Relaxed structures from a DFT study of the reaction Cl* + H* → HCl(g) (recombinative desorption) at two neighbouring top atoms (C-Cl and C-H) on otherwise H-covered 4H-SiC(000-1)

They can include metastable forms and reference structures, such as a clean host or a free molecule. Learned potentials proposed many of the starting structures, and made any amorphous part.

A slab (C48ClH23Si48), relaxed in r2SCAN+rVV10 with the first 36 atoms held:
120
Lattice="10.6518 0 0 -5.3259 9.2247 0 0 0 25" pbc="T T F"
H 3.551 0 6
H 8.877 0 6
H 0.888 1.538 6
H 6.213 1.538 6
H -1.775 3.075 6
H 3.551 3.075 6
H 0.888 4.612 6
H 6.213 4.612 6
H -1.775 6.15 6
H 3.551 6.15 6
H -4.438 7.687 6
H 0.888 7.687 6
Si 3.551 0 7.49
Si 8.877 0 7.49
Si 0.888 1.538 7.49
Si 6.213 1.538 7.49
Si -1.775 3.075 7.49
Si 3.551 3.075 7.49
Si 0.888 4.612 7.49
Si 6.213 4.612 7.49
Si -1.775 6.15 7.49
Si 3.551 6.15 7.49
Si -4.438 7.687 7.49
Si 0.888 7.687 7.49
C 0 0 8.117
C 5.326 0 8.117
C 2.663 1.538 8.117
C 7.989 1.538 8.117
C 0 3.075 8.117
C 5.326 3.075 8.117
C -2.663 4.612 8.117
C 2.663 4.612 8.117
C 0 6.15 8.117
C 5.326 6.15 8.117
C -2.663 7.687 8.117
C 2.663 7.687 8.117
Si 0 0 10.007
Si 5.326 0 10.007
Si 2.663 1.537 10.007
Si 7.989 1.537 10.008
Si 0 3.075 10.007
Si 5.326 3.075 10.007
Si -2.663 4.612 10.007
Si 2.663 4.613 10.007
Si 0 6.15 10.007
Si 5.326 6.15 10.007
Si -2.663 7.687 10.008
Si 2.663 7.688 10.007
C 3.551 0 10.641
C 8.876 0 10.642
C 0.888 1.537 10.641
C 6.214 1.537 10.642
C -1.775 3.075 10.642
C 3.551 3.075 10.641
C 0.888 4.612 10.641
C 6.214 4.612 10.641
C -1.775 6.15 10.642
C 3.551 6.15 10.641
C -4.438 7.687 10.642
C 0.888 7.687 10.642
Si 8.877 0 12.526
Si 0.886 1.535 12.524
Si 6.216 1.538 12.524
Si -1.775 3.075 12.526
Si 3.551 3.075 12.523
Si 0.887 4.615 12.525
Si 6.216 4.612 12.524
Si -1.776 6.15 12.526
Si 3.549 6.152 12.524
Si -4.439 7.687 12.526
Si 0.887 7.688 12.526
Si -1.777 9.222 12.524
C 1.775 0 13.155
C 7.101 0 13.155
C -0.888 1.538 13.155
C 4.438 1.538 13.152
C 1.776 3.075 13.152
C 7.101 3.075 13.155
C -0.888 4.613 13.155
C 4.438 4.612 13.152
C -3.551 6.15 13.155
C 1.775 6.15 13.155
C -0.888 7.687 13.155
C 4.438 7.687 13.155
Si 1.776 0.001 15.048
Si 7.102 -0.001 15.048
Si 4.449 1.518 15.039
Si 9.763 1.537 15.048
Si 1.753 3.075 15.039
Si 7.1 3.075 15.048
Si -0.889 4.613 15.047
Si 4.449 4.631 15.039
Si 1.776 6.149 15.048
Si -3.55 6.151 15.047
Si -0.887 7.686 15.048
Si 4.439 7.688 15.048
C 3.551 -0.001 15.643
C 8.877 0 15.643
C 0.887 1.537 15.644
C 6.215 1.537 15.643
C -1.776 3.075 15.642
C 3.551 3.075 15.617
C 0.886 4.613 15.643
C 6.214 4.613 15.643
C -1.775 6.15 15.643
C 3.551 6.151 15.644
C -4.438 7.688 15.642
C 0.888 7.687 15.642
H 3.556 0.008 16.743
H 8.877 0 16.744
H 0.891 1.546 16.743
H 6.205 1.536 16.743
H -1.775 3.075 16.743
H 0.891 4.604 16.743
H 6.204 4.614 16.743
H 3.556 6.142 16.743
H -1.776 6.15 16.743
H -4.438 7.687 16.743
H 0.888 7.687 16.743
Cl 3.551 3.075 17.455
